Relaxed point defects in In6WO12 (R-3)

Each is one defect in a periodic cell, named by the atoms that it adds and removes. Nearby atoms may have rearranged, and its site needn't be the most stable one. Unless it was free, the lattice is the bulk crystal's, which may come from another functional.

O in place of one W atom (In24O49W3, charge +2), loosely relaxed in r2SCAN:
76
Lattice="-4.7584 -8.2418 0 4.7584 -8.2418 0 0 -5.4945 11.9342" pbc="T T T"
In -2.277 -10.653 0.144
In 1.354 -9.266 0.061
O 4.3 -7.68 0.053
In 0.875 -13.02 0.181
O -1.155 -12.623 0.557
O 1.917 -11.202 0.621
O -0.766 -9.229 0.58
O 3.288 -7.622 0.909
O -3.4 -6.738 0.962
O 0.512 -1.918 1.024
O -0.83 -6.831 1.942
O 1.627 -5.676 2.005
O -0.733 -4.098 1.962
O 1.251 -9.217 2.319
O -1.96 -10.787 2.433
O 0.831 -12.766 2.492
In -1.359 -12.749 2.783
In 2.183 -11.221 2.797
In -0.803 -8.917 2.788
W -0.02 -5.483 3.037
In -3.884 -10.266 3.145
In 1.358 -14.705 3.152
In 2.491 -7.895 3.312
O -0.833 -14.692 3.504
O 3.616 -9.833 3.509
O -2.75 -8.398 3.489
O 0.957 -4.192 4.044
O 0.618 -6.996 4.116
O -1.603 -5.377 4.088
O -0.937 -12.321 4.92
O 1.596 -11.112 4.9
O -0.665 -9.542 4.888
O 1.126 -14.87 5.411
O -3.897 -10.058 5.37
O 2.756 -8.067 5.465
In 3.419 -10.031 5.712
In -0.863 -14.415 5.777
In -2.547 -8.53 5.753
W -0.016 -10.99 5.969
In 2.523 -13.484 6.183
In -3.394 -11.966 6.152
In 0.847 -7.538 6.228
O 3.914 -11.958 6.459
O -2.765 -13.899 6.565
O -1.17 -7.157 6.567
O 0.668 -12.466 7.027
O -1.624 -10.848 7.017
O 0.897 -9.693 7.055
O -0.955 -17.82 7.802
O 1.612 -16.74 7.906
O -0.704 -15.071 7.878
O 2.767 -13.56 8.419
O -3.647 -12.12 8.449
O 0.831 -7.301 8.455
In 3.883 -11.665 8.625
In -2.557 -14.017 8.798
In -1.393 -7.274 8.791
W -0.034 -16.535 8.885
In -2.241 -10.668 9.129
In 1.342 -9.256 9.138
In 0.853 -13.003 9.164
O -1.166 -12.592 9.508
O 2.083 -11.182 9.538
O -0.833 -9.174 9.502
O 0.822 -15.167 9.927
O 0.64 -18.019 9.994
O -1.573 -16.496 9.993
O 3.268 -15.108 10.927
O -2.783 -14.282 10.943
O -0.619 -20.471 11.064
O 1.114 -9.398 11.317
O 0.833 -12.808 11.375
O -1.878 -10.727 11.35
In -1.451 -12.765 11.809
In 2.082 -11.207 11.819
In -0.833 -8.778 11.804

O in place of one W atom (In24O49W3, charge -2, atomic moments summing to 1.7 μB), loosely relaxed in r2SCAN:
76
Lattice="-4.7584 -8.2418 0 4.7584 -8.2418 0 0 -5.4945 11.9342" pbc="T T T"
In 1.386 -9.256 0.039
In 0.917 -13.067 0.235
In -2.328 -10.656 0.19
O -0.807 -9.22 0.545
O -1.127 -12.601 0.552
O 1.895 -11.201 0.655
O 3.142 -7.706 0.86
O -3.296 -6.706 1.063
O 0.541 -1.924 1.05
O -0.708 -6.893 1.986
O 1.654 -5.625 2.02
O -0.802 -4.176 1.983
O 1.235 -9.223 2.349
O -1.905 -10.793 2.508
O 0.803 -12.744 2.594
In -1.337 -12.751 2.773
In 2.164 -11.21 2.787
In -0.811 -8.965 2.752
W -0.022 -5.482 3.039
In 1.372 -14.704 3.143
In -3.886 -10.275 3.097
In 2.506 -7.904 3.274
O -0.829 -14.707 3.521
O 3.609 -9.855 3.533
O -2.729 -8.404 3.537
O 0.942 -4.145 4.047
O -1.583 -5.427 4.128
O 0.702 -6.946 4.155
O -0.934 -12.318 4.936
O 1.618 -11.146 4.924
O -0.621 -9.537 4.89
O 1.124 -14.858 5.42
O -3.898 -10.041 5.384
O 2.77 -8.086 5.454
In 3.427 -10.04 5.729
In -0.868 -14.425 5.759
In -2.55 -8.52 5.751
W -0.01 -10.983 5.974
In -3.39 -11.942 6.139
In 2.514 -13.482 6.193
In 0.866 -7.537 6.215
O -2.766 -13.871 6.515
O 3.926 -11.975 6.468
O -1.157 -7.165 6.54
O 0.657 -12.461 7.042
O -1.624 -10.826 7.01
O 0.929 -9.698 7.041
O -0.952 -17.856 7.816
O -0.759 -15.112 7.813
O 1.571 -16.652 7.879
O 2.751 -13.564 8.393
O -3.638 -12.101 8.439
O 0.851 -7.275 8.406
In -2.526 -14.014 8.732
In 3.888 -11.673 8.656
In -1.384 -7.293 8.769
W -0.049 -16.515 8.924
In 0.855 -12.981 9.195
In -2.2 -10.686 9.188
In 1.327 -9.248 9.152
O -0.793 -9.2 9.36
O -1.165 -12.613 9.459
O 2.078 -11.18 9.519
O 0.677 -15.12 9.933
O 0.647 -17.979 9.99
O -1.64 -16.479 9.972
O 3.219 -15.192 10.83
O -2.813 -14.237 10.908
O -0.621 -20.439 11.07
O -1.852 -10.688 11.321
O 1.102 -9.437 11.316
O 0.804 -12.776 11.381
In 2.123 -11.219 11.823
In -0.815 -8.711 11.819
O 4.214 -13.275 11.928
In -1.48 -12.701 11.885

O in place of one W atom (In24O49W3, charge -4), loosely relaxed in r2SCAN:
76
Lattice="-4.7584 -8.2418 0 4.7584 -8.2418 0 0 -5.4945 11.9342" pbc="T T T"
In 0.736 -13.142 0.034
In -2.227 -10.566 0.061
In 1.529 -9.168 0.096
O -1.188 -12.471 0.585
O 1.827 -11.233 0.586
O -0.67 -9.234 0.631
O -4.432 -8.26 0.963
O 2.601 -7.66 1.106
O -3.363 -7.256 1.144
O -3.944 -9.6 1.205
O -0.829 -6.797 1.931
O -0.737 -3.987 1.931
O 1.55 -5.362 1.96
O 0.844 -12.939 2.352
O -1.999 -10.802 2.512
O 1.14 -9.489 2.634
In -1.295 -12.731 2.722
In 2.175 -11.344 2.744
In -0.835 -8.972 2.753
W -0.001 -5.463 2.95
In 2.53 -7.991 3.128
In 1.366 -14.747 3.225
In -3.874 -10.31 3.264
O -0.859 -14.673 3.539
O 3.627 -9.905 3.538
O -2.686 -8.412 3.633
O 0.703 -6.882 4.044
O -1.67 -5.324 4.032
O 0.822 -4.131 4.132
O -0.935 -12.269 4.851
O 1.597 -11.219 4.888
O -0.58 -9.462 4.949
O 1.112 -14.856 5.435
O 2.741 -8.1 5.384
O -3.914 -10.016 5.456
In -0.896 -14.422 5.733
In 3.385 -10.039 5.752
In -2.5 -8.534 5.809
W 0.012 -10.998 5.946
In 0.858 -7.573 6.134
In 2.534 -13.469 6.156
In -3.464 -11.953 6.188
O -2.791 -13.895 6.478
O 3.865 -11.939 6.516
O -1.113 -7.095 6.49
O 0.604 -12.505 6.984
O -1.632 -10.796 6.955
O 1.007 -9.751 7.01
O -0.801 -17.855 7.798
O 1.64 -16.497 7.835
O -0.778 -15.1 7.789
O 0.837 -7.344 8.348
O 2.755 -13.554 8.387
O -3.639 -12.118 8.367
In -2.546 -14.042 8.74
In 3.887 -11.656 8.818
In -1.353 -7.26 8.818
W 0.003 -16.476 8.903
In 0.843 -12.985 9.133
In -2.199 -10.743 9.124
In 1.304 -9.237 9.197
O -1.153 -12.556 9.308
O 1.933 -11.162 9.417
O -0.816 -9.259 9.39
O 0.913 -17.79 9.911
O -1.549 -16.655 9.939
O 0.667 -15.061 9.936
O -2.665 -14.324 10.773
O -0.533 -19.969 10.873
O 3.321 -15.246 10.872
O 0.729 -12.705 11.26
O -2.025 -10.886 11.379
O 1.075 -9.306 11.41
In -1.404 -12.886 11.679
In -0.981 -8.913 11.686
In 2.301 -11.37 11.79

O in place of one W atom (In24O49W3, charge -6), loosely relaxed in r2SCAN:
76
Lattice="-4.7584 -8.2418 0 4.7584 -8.2418 0 0 -5.4945 11.9342" pbc="T T T"
In 0.778 -13.176 0.09
In -2.342 -10.62 0.092
In 1.508 -9.191 0.086
O -1.168 -12.477 0.617
O 1.847 -11.251 0.583
O -0.718 -9.281 0.587
O 2.594 -7.672 1.08
O -3.199 -6.823 1.066
O 0.538 -2.217 1.051
O 0.529 -15.991 1.684
O -0.644 -6.904 1.899
O -0.977 -4.255 1.939
O 1.544 -5.324 1.952
O 0.755 -12.844 2.524
O -1.935 -10.696 2.605
O 1.177 -9.466 2.582
In 2.147 -11.314 2.732
In -0.773 -8.918 2.739
In -1.38 -12.663 2.76
In -3.878 -10.031 3.024
W -0.016 -5.472 2.958
In 2.536 -7.936 3.111
In 1.27 -14.721 3.272
O 3.612 -9.887 3.513
O -0.99 -14.565 3.657
O -2.56 -8.328 3.699
O 0.723 -6.94 4.058
O -1.643 -5.466 4.093
O 0.795 -4.141 4.078
O -1.056 -12.201 4.929
O 1.617 -11.275 4.903
O -0.462 -9.464 4.926
O -3.902 -10.008 5.35
O 2.769 -8.121 5.415
O 1.077 -14.87 5.471
In 3.433 -10.055 5.711
In -0.916 -14.404 5.799
In -2.497 -8.56 5.825
W 0.019 -10.979 5.935
In 2.538 -13.486 6.146
In -3.407 -11.925 6.099
In 0.87 -7.581 6.117
O -2.829 -13.883 6.485
O 3.904 -11.957 6.477
O -1.109 -7.14 6.504
O 0.57 -12.534 6.964
O -1.638 -10.68 6.953
O 1.021 -9.761 7.016
O -0.79 -17.86 7.772
O 1.609 -16.49 7.828
O -0.821 -15.093 7.821
O 2.764 -13.581 8.337
O -3.612 -12.08 8.328
O 0.854 -7.356 8.338
In -2.574 -14.036 8.764
In 3.908 -11.677 8.776
In -1.356 -7.282 8.793
W -0.018 -16.498 8.926
In 0.839 -13.015 9.104
In -2.178 -10.724 9.144
In 1.31 -9.292 9.151
O -1.16 -12.567 9.291
O 1.949 -11.226 9.275
O -0.803 -9.234 9.349
O 0.893 -17.789 9.925
O -1.573 -16.653 9.935
O 0.656 -15.068 9.917
O -0.545 -19.946 10.831
O 3.272 -15.24 10.825
O -2.732 -14.304 10.801
O 0.742 -12.743 11.221
O -1.94 -10.83 11.319
O 1.126 -9.559 11.256
In -1.408 -12.876 11.693
In 2.313 -11.392 11.787
In -0.847 -8.832 11.766

O in place of one W atom (In24O49W3, charge -8), loosely relaxed in r2SCAN:
76
Lattice="-4.7584 -8.2418 0 4.7584 -8.2418 0 0 -5.4945 11.9342" pbc="T T T"
In 0.823 -13.232 0.108
In -2.344 -10.578 0.108
In 1.532 -9.152 0.1
O -1.141 -12.444 0.561
O 1.85 -11.241 0.567
O -0.675 -9.271 0.574
O 2.686 -7.619 1.017
O -3.198 -6.765 1.034
O 0.5 -2.095 1.024
O -0.555 -6.932 1.83
O 1.538 -5.286 1.835
O -0.942 -4.305 1.809
O 0.675 -12.883 2.531
O -1.984 -10.61 2.52
O 1.332 -9.461 2.573
In -1.452 -12.562 2.72
In 2.119 -11.449 2.72
In -0.635 -8.92 2.742
W 0 -5.48 2.89
In 1.245 -14.87 3.087
In -3.983 -10.091 3.072
In 2.668 -7.869 3.078
O -0.067 -16.465 3.234
O -2.308 -8.268 3.702
O -1.261 -14.281 3.771
O 3.576 -10.516 3.758
O 0.735 -6.963 3.983
O -1.615 -5.442 3.985
O 0.873 -4.199 4.021
O -1.264 -11.908 4.921
O 1.458 -11.568 4.935
O -0.266 -9.383 4.977
O 1.098 -14.838 5.394
O -3.846 -10.012 5.389
O 2.786 -8.134 5.405
In -0.89 -14.455 5.801
In 3.461 -10.047 5.764
In -2.487 -8.502 5.768
W -0.002 -10.993 5.947
In 2.511 -13.436 6.027
In -3.357 -11.933 6.05
In 0.869 -7.6 6.037
O -2.81 -13.887 6.476
O 3.921 -11.984 6.476
O -1.096 -7.082 6.47
O 0.384 -12.604 6.986
O -1.602 -10.563 7.021
O 1.171 -9.833 7.003
O -0.752 -17.89 7.797
O 1.596 -16.435 7.791
O -0.837 -15.122 7.817
O 2.708 -13.561 8.275
O -3.594 -12.074 8.297
O 0.863 -7.347 8.283
In -2.568 -14.029 8.741
In 3.906 -11.697 8.73
In -1.352 -7.248 8.729
W 0.007 -16.492 8.939
In 0.815 -13.004 9.106
In -2.149 -10.704 9.118
In 1.329 -9.274 9.109
O -1.178 -12.571 9.307
O 1.945 -11.222 9.295
O -0.781 -9.179 9.309
O 0.922 -17.769 9.92
O -1.565 -16.641 9.915
O 0.657 -15.057 9.922
O -0.533 -19.935 10.772
O 3.261 -15.203 10.769
O -2.721 -14.302 10.786
O 0.735 -12.725 11.218
O -1.876 -10.763 11.231
O 1.14 -9.483 11.224
In 2.319 -11.35 11.738
In -0.84 -8.789 11.731
In -1.472 -12.819 11.759

O in place of one W atom (In24O49W3, charge +1, atomic moments summing to 0.8 μB), loosely relaxed in r2SCAN:
76
Lattice="-4.7584 -8.2418 0 4.7584 -8.2418 0 0 -5.4945 11.9342" pbc="T T T"
In 1.319 -9.245 0.124
In 0.871 -12.994 0.196
In -2.244 -10.69 0.177
O -1.147 -12.644 0.543
O 1.942 -11.169 0.603
O -0.814 -9.216 0.571
O 3.249 -7.735 0.846
O -3.348 -6.775 1.006
O 0.488 -1.907 1.06
O -0.828 -6.828 1.948
O 1.635 -5.662 2
O -0.695 -4.073 1.95
O -1.976 -10.807 2.431
O 1.225 -9.228 2.357
O 0.84 -12.769 2.472
In -1.344 -12.755 2.785
In 2.207 -11.232 2.794
In -0.832 -8.935 2.773
W -0.006 -5.487 3.029
In 1.37 -14.682 3.201
In -3.875 -10.293 3.223
In 2.508 -7.918 3.308
O -0.831 -14.702 3.499
O 3.622 -9.835 3.527
O -2.764 -8.402 3.506
O 0.658 -6.945 4.121
O -1.602 -5.349 4.074
O 0.943 -4.162 4.057
O -0.921 -12.315 4.915
O 1.599 -11.103 4.906
O -0.669 -9.537 4.888
O 1.13 -14.848 5.421
O -3.899 -10.04 5.43
O 2.767 -8.063 5.468
In 3.418 -10.017 5.742
In -2.541 -8.515 5.748
In -0.862 -14.408 5.772
W -0.01 -10.979 5.975
In 2.526 -13.459 6.174
In -3.397 -11.954 6.169
In 0.862 -7.534 6.216
O -2.764 -13.886 6.533
O 3.913 -11.943 6.472
O -1.155 -7.135 6.515
O 0.676 -12.448 7.034
O -1.616 -10.848 7.031
O 0.892 -9.68 7.061
O -0.969 -17.811 7.845
O 1.594 -16.662 7.891
O -0.702 -15.062 7.862
O 2.769 -13.555 8.408
O -3.647 -12.117 8.45
O 0.826 -7.286 8.428
In 3.877 -11.649 8.642
In -2.534 -14.016 8.738
In -1.366 -7.278 8.712
W -0.023 -16.499 8.914
In 0.866 -13.013 9.166
In -2.227 -10.695 9.161
In 1.342 -9.225 9.163
O -1.147 -12.611 9.503
O -0.859 -9.163 9.51
O 2.073 -11.164 9.564
O 0.629 -18.004 9.987
O -1.618 -16.417 9.992
O 0.808 -15.171 9.977
O 3.288 -15.097 10.882
O -2.845 -14.264 10.911
O 4.197 -12.342 11.015
O 0.843 -12.799 11.384
O -1.94 -10.776 11.38
O 1.105 -9.379 11.374
O 4.178 -13.409 11.808
In -1.379 -12.766 11.774
In 2.11 -11.215 11.811
In -0.873 -8.854 11.77

O in place of one W atom (In24O49W3, charge -1, atomic moments summing to 2.6 μB), loosely relaxed in r2SCAN:
76
Lattice="-4.7584 -8.2418 0 4.7584 -8.2418 0 0 -5.4945 11.9342" pbc="T T T"
O 4.218 -7.792 -0.001
In -2.246 -10.625 0.131
In 1.411 -9.236 0.067
In 0.864 -13.099 0.197
O -1.151 -12.587 0.564
O 1.892 -11.208 0.616
O -0.754 -9.221 0.584
O 3.099 -7.726 0.866
O -3.34 -6.805 1.065
O 0.524 -1.919 1.054
O -0.779 -6.839 1.956
O 1.648 -5.632 2.028
O -0.738 -4.103 1.962
O 1.242 -9.232 2.373
O 0.827 -12.766 2.53
O -1.966 -10.782 2.463
In -1.343 -12.736 2.774
In 2.184 -11.214 2.766
In -0.812 -8.939 2.754
W -0.029 -5.484 3.028
In 1.359 -14.704 3.18
In -3.866 -10.278 3.212
In 2.522 -7.887 3.251
O -0.82 -14.687 3.53
O 3.631 -9.849 3.522
O -2.733 -8.402 3.541
O 0.675 -6.945 4.129
O -1.592 -5.403 4.103
O 0.93 -4.152 4.064
O -0.932 -12.311 4.916
O 1.607 -11.12 4.901
O -0.64 -9.538 4.88
O 1.132 -14.853 5.435
O -3.9 -10.035 5.426
O 2.769 -8.071 5.437
In 3.413 -10.025 5.734
In -0.864 -14.413 5.771
In -2.535 -8.518 5.773
W -0.007 -10.979 5.963
In 2.527 -13.468 6.196
In -3.408 -11.955 6.166
In 0.873 -7.534 6.204
O -2.763 -13.882 6.53
O 3.913 -11.951 6.479
O -1.145 -7.147 6.541
O 0.667 -12.456 7.025
O -1.621 -10.83 7.002
O 0.918 -9.695 7.037
O -0.94 -17.828 7.812
O -0.736 -15.098 7.838
O 1.607 -16.67 7.896
O 2.762 -13.549 8.408
O -3.649 -12.12 8.436
O 0.848 -7.3 8.402
In 3.89 -11.652 8.693
In -2.549 -14.02 8.77
In -1.37 -7.278 8.766
W -0.036 -16.507 8.915
In 0.857 -12.991 9.177
In -2.22 -10.69 9.158
In 1.327 -9.24 9.158
O -1.159 -12.605 9.445
O -0.807 -9.205 9.418
O 2.06 -11.162 9.526
O 0.765 -15.15 9.944
O 0.64 -18.014 9.972
O -1.606 -16.491 9.97
O 3.293 -15.171 10.863
O -2.822 -14.26 10.905
O -0.632 -20.403 11.093
O -1.918 -10.76 11.337
O 0.786 -12.774 11.36
O 1.106 -9.393 11.369
In -0.883 -8.827 11.747
In -1.464 -12.772 11.807
In 2.121 -11.231 11.832

O in place of one W atom (In24O49W3, charge -3, atomic moments summing to 0.9 μB), loosely relaxed in r2SCAN:
76
Lattice="-4.7584 -8.2418 0 4.7584 -8.2418 0 0 -5.4945 11.9342" pbc="T T T"
In 0.738 -13.138 0.035
In -2.213 -10.561 0.056
In 1.553 -9.2 0.108
O -1.178 -12.465 0.601
O 1.84 -11.254 0.598
O -0.671 -9.227 0.64
O -4.49 -8.262 0.674
O -4.096 -9.532 1.146
O 2.799 -7.714 1.116
O -3.568 -7.247 1.107
O -0.926 -6.78 1.941
O 1.545 -5.466 1.936
O -0.695 -3.971 1.939
O 0.848 -12.948 2.358
O -2.076 -10.79 2.441
O 1.157 -9.444 2.56
In -1.323 -12.728 2.726
In 2.177 -11.343 2.747
In -0.841 -8.969 2.761
W -0.009 -5.473 2.951
In 2.525 -7.985 3.182
In 1.358 -14.735 3.253
In -3.9 -10.308 3.27
O 3.62 -9.902 3.541
O -0.874 -14.665 3.552
O -2.72 -8.409 3.604
O 0.682 -6.912 4.036
O -1.659 -5.311 4.045
O 0.851 -4.159 4.113
O -0.935 -12.261 4.835
O 1.592 -11.184 4.872
O -0.612 -9.476 4.92
O 1.117 -14.858 5.444
O 2.747 -8.097 5.405
O -3.914 -10.027 5.453
In -0.889 -14.413 5.749
In 3.382 -10.041 5.769
In -2.501 -8.539 5.805
W 0.01 -10.998 5.945
In 2.545 -13.48 6.173
In -3.46 -11.959 6.189
In 0.862 -7.561 6.152
O -2.785 -13.895 6.486
O 3.873 -11.942 6.521
O -1.113 -7.107 6.5
O 0.617 -12.495 6.977
O -1.626 -10.804 6.957
O 0.987 -9.734 7.001
O -0.809 -17.853 7.813
O 1.64 -16.502 7.839
O -0.765 -15.087 7.808
O 2.765 -13.557 8.397
O -3.622 -12.122 8.378
O 0.844 -7.334 8.367
In -2.533 -14.038 8.76
In 3.897 -11.659 8.816
In -1.344 -7.266 8.828
W 0.014 -16.476 8.907
In 0.866 -13 9.148
In -2.189 -10.745 9.129
In 1.315 -9.232 9.188
O -1.12 -12.557 9.352
O 1.93 -11.163 9.432
O -0.807 -9.264 9.409
O 0.922 -17.79 9.922
O -1.544 -16.651 9.949
O 0.675 -15.064 9.959
O -2.662 -14.301 10.807
O -0.533 -19.968 10.873
O 3.335 -15.249 10.888
O 0.811 -12.737 11.329
O -2.022 -10.904 11.396
O 1.091 -9.29 11.419
In -1.35 -12.878 11.677
In -0.972 -8.929 11.689
In 2.317 -11.316 11.76

O in place of one W atom (In24O49W3, charge -5, atomic moments summing to 0.9 μB), loosely relaxed in r2SCAN:
76
Lattice="-4.7584 -8.2418 0 4.7584 -8.2418 0 0 -5.4945 11.9342" pbc="T T T"
In 0.768 -13.089 0.041
In -2.326 -10.59 0.088
In 1.54 -9.169 0.079
O -1.174 -12.453 0.622
O 1.875 -11.218 0.589
O -0.705 -9.262 0.605
O 2.651 -7.649 1.09
O -3.42 -6.949 1.14
O 0.572 -2.131 1.092
O 0.342 -16.181 1.207
O -0.79 -6.877 1.93
O 1.547 -5.362 1.976
O -0.922 -4.2 1.97
O 0.816 -12.854 2.456
O -1.913 -10.749 2.63
O 1.163 -9.429 2.587
In 2.146 -11.284 2.739
In -0.817 -8.939 2.747
In -1.321 -12.704 2.75
W -0.014 -5.485 2.967
In -3.887 -10.279 3.134
In 2.553 -7.959 3.129
In 1.356 -14.686 3.274
O 3.613 -9.908 3.545
O -0.872 -14.639 3.573
O -2.724 -8.377 3.577
O 0.719 -6.942 4.057
O -1.627 -5.438 4.127
O 0.803 -4.134 4.104
O -1.005 -12.272 4.914
O 1.579 -11.23 4.883
O -0.596 -9.482 4.929
O -3.891 -10.028 5.4
O 2.769 -8.098 5.398
O 1.101 -14.856 5.464
In 3.412 -10.042 5.733
In -0.905 -14.408 5.759
In -2.513 -8.531 5.766
W 0.002 -10.986 5.948
In 0.874 -7.563 6.136
In 2.547 -13.483 6.187
In -3.423 -11.94 6.152
O -2.814 -13.89 6.483
O 3.891 -11.94 6.495
O -1.11 -7.14 6.498
O 0.612 -12.507 6.974
O -1.612 -10.769 6.987
O 1.01 -9.733 6.986
O -0.818 -17.846 7.78
O 1.61 -16.497 7.796
O -0.8 -15.071 7.796
O 2.784 -13.577 8.365
O -3.614 -12.098 8.357
O 0.854 -7.341 8.35
In -2.559 -14.038 8.772
In 3.913 -11.657 8.784
In -1.362 -7.292 8.79
W -0.007 -16.47 8.9
In 0.858 -13 9.113
In -2.174 -10.733 9.171
In 1.317 -9.271 9.154
O -1.143 -12.569 9.315
O 1.953 -11.205 9.298
O -0.802 -9.238 9.366
O 0.918 -17.763 9.905
O -1.561 -16.624 9.929
O 0.67 -15.051 9.91
O -0.531 -19.895 10.84
O 3.287 -15.227 10.827
O -2.707 -14.281 10.821
O 0.766 -12.729 11.248
O 1.128 -9.515 11.282
O -1.979 -10.856 11.375
In -1.372 -12.868 11.685
In 2.326 -11.363 11.787
In -0.822 -8.789 11.795

O in place of one W atom (In24O49W3, charge -7, atomic moments summing to 0.9 μB), loosely relaxed in r2SCAN:
76
Lattice="-4.7584 -8.2418 0 4.7584 -8.2418 0 0 -5.4945 11.9342" pbc="T T T"
In 0.824 -13.215 0.104
In -2.34 -10.584 0.1
In 1.516 -9.173 0.099
O -1.143 -12.451 0.567
O 1.852 -11.245 0.57
O -0.698 -9.262 0.57
O 2.666 -7.617 1.04
O -3.166 -6.734 1.038
O 0.503 -2.136 1.036
O -0.579 -6.928 1.862
O 1.541 -5.299 1.863
O -0.942 -4.275 1.86
O 0.697 -12.859 2.528
O -1.975 -10.653 2.527
O 1.275 -9.446 2.534
O -0.024 -16.482 2.748
In -1.429 -12.611 2.725
In 2.126 -11.412 2.724
In -0.698 -8.938 2.728
W -0.001 -5.493 2.91
In 1.253 -14.832 3.103
In -3.965 -10.157 3.105
In 2.678 -7.961 3.125
O -1.133 -14.375 3.738
O 3.508 -10.289 3.741
O -2.39 -8.314 3.718
O 0.769 -6.921 4.017
O -1.607 -5.458 4.017
O 0.845 -4.131 4.018
O -1.24 -11.985 4.926
O 1.474 -11.552 4.918
O -0.274 -9.408 4.941
O 1.087 -14.871 5.384
O -3.897 -9.988 5.387
O 2.822 -8.11 5.396
In -0.883 -14.393 5.819
In 3.392 -10.057 5.819
In -2.492 -8.524 5.807
W -0.001 -10.992 5.917
In 2.505 -13.466 6.055
In -3.39 -11.921 6.056
In 0.889 -7.583 6.056
O -2.811 -13.872 6.476
O 3.902 -11.986 6.476
O -1.091 -7.106 6.476
O 0.417 -12.602 6.976
O -1.604 -10.552 6.988
O 1.192 -9.823 6.974
O -0.755 -17.894 7.822
O 1.597 -16.432 7.813
O -0.836 -15.119 7.824
O 2.72 -13.566 8.291
O -3.59 -12.063 8.294
O 0.871 -7.346 8.287
In -1.342 -7.248 8.748
In -2.567 -14.024 8.752
In 3.913 -11.702 8.75
W 0.004 -16.485 8.949
In 0.823 -13.004 9.112
In -2.149 -10.697 9.112
In 1.336 -9.273 9.105
O -1.169 -12.563 9.311
O 1.947 -11.222 9.303
O -0.772 -9.186 9.303
O 0.921 -17.766 9.931
O -1.569 -16.634 9.929
O 0.653 -15.051 9.937
O -0.531 -19.948 10.792
O 3.267 -15.208 10.789
O -2.738 -14.292 10.793
O 0.746 -12.725 11.243
O -1.866 -10.759 11.234
O 1.137 -9.488 11.231
In -1.47 -12.819 11.745
In 2.321 -11.332 11.734
In -0.849 -8.807 11.732

O in place of one In atom (In23O49W4, charge +1, atomic moments summing to 1.7 μB), loosely relaxed in r2SCAN:
76
Lattice="-4.7584 -8.2418 0 4.7584 -8.2418 0 0 -5.4945 11.9342" pbc="T T T"
W 4.73 -8.248 0.012
In -2.22 -10.652 0.19
In 1.33 -9.169 0.221
In 0.897 -13.066 0.27
O -1.129 -12.584 0.519
O 1.986 -11.116 0.47
O -0.836 -9.179 0.56
O 1.009 -15.169 1.011
O -4.106 -9.695 1.079
O 3.177 -8.044 1.051
O -0.991 -6.815 1.94
O 1.533 -5.563 1.896
O -0.762 -4.057 1.894
O 0.866 -12.734 2.415
O -1.988 -10.801 2.446
O 1.173 -9.277 2.423
In 2.228 -11.21 2.72
In -1.32 -12.748 2.805
In -0.846 -8.899 2.836
W -0.009 -5.483 2.965
In 1.328 -14.71 3.121
In -3.876 -10.253 3.2
In 2.606 -7.923 3.261
O -0.779 -14.657 3.362
O 3.642 -9.887 3.515
O -2.761 -8.362 3.664
O 0.641 -6.891 4.02
O -1.752 -5.422 4.082
O 0.791 -4.159 4.062
O 1.577 -11.184 4.84
O -1.088 -12.068 4.887
O -0.492 -9.372 4.948
O -3.911 -10.062 5.423
O 2.621 -8.195 5.365
In 3.434 -10.006 5.749
O 0.872 -14.957 5.806
W 0.075 -11.084 5.921
In -2.4 -8.751 5.854
In -3.336 -11.961 6.13
In 0.754 -7.722 6.067
In 2.609 -13.452 6.16
O -0.377 -14.777 6.285
O 3.917 -11.887 6.546
O -1.232 -7.136 6.501
O -2.932 -13.977 6.563
O 0.75 -12.419 7.024
O -1.634 -10.735 6.98
O 0.917 -9.731 7.066
O -0.447 -14.863 7.654
O -0.881 -17.707 7.86
O 1.641 -16.705 7.949
O 0.8 -7.286 8.321
O 2.789 -13.578 8.393
O -3.567 -12.14 8.389
In 3.938 -11.741 8.747
In -1.335 -7.273 8.747
In -2.534 -14.123 8.847
W 0.111 -16.638 9.031
In -2.067 -10.812 9.091
In 1.361 -9.193 9.096
In 0.928 -13.009 9.174
O -1.093 -12.718 9.468
O 2.063 -11.12 9.496
O -0.837 -9.189 9.498
O -1.615 -16.096 9.783
O 0.892 -15.155 9.942
O 0.585 -18.005 10.088
O -0.909 -6.793 10.848
O -3.121 -13.932 10.908
O 4.13 -12.273 10.858
O -1.992 -10.827 11.309
O 1.177 -9.279 11.329
O 0.871 -12.757 11.385
In 2.244 -11.228 11.723
In -0.853 -8.936 11.714
In -1.393 -12.769 11.77
